Relaxed crystal structures

CsYO2 (R-3m), relaxed in r2SCAN:
{"group": "R-3m", "cell": {"a": 3.533, "c": 20.54}, "sites": [["Cs", "3a", 0, 0, 0], ["Y", "3b", 0, 0, 0.5], ["O", "6c", 0, 0, 0.2214]]}

CsIn3O5 (Pmmm), relaxed in r2SCAN:
{"group": "Pmmm", "cell": {"a": 3.363, "b": 4.229, "c": 10.059}, "sites": [["In", "1a", 0, 0, 0], ["In", "2t", 0.5, 0.5, 0.1999], ["Cs", "1d", 0.5, 0, 0.5], ["O", "1e", 0, 0.5, 0], ["O", "2s", 0.5, 0, 0.1398], ["O", "2r", 0, 0.5, 0.3172]]}

CsIn3O5 (P2/m), relaxed in r2SCAN:
{"group": "P2/m", "cell": {"a": 5.452, "b": 3.467, "c": 7.722, "beta": 90.2}, "sites": [["Cs", "1a", 0, 0, 0], ["In", "1c", 0, 0, 0.5], ["In", "2n", 0.4964, 0.5, 0.7369], ["O", "1e", 0.5, 0.5, 0], ["O", "2m", 0.3162, 0, 0.6678], ["O", "2n", 0.149, 0.5, 0.3528]]}

CsTlO2 (R-3m), relaxed in B3LYP:
{"group": "R-3m", "cell": {"a": 3.591, "c": 20.393}, "sites": [["Cs", "3a", 0, 0, 0], ["Tl", "3b", 0, 0, 0.5], ["O", "6c", 0, 0, 0.223]]}
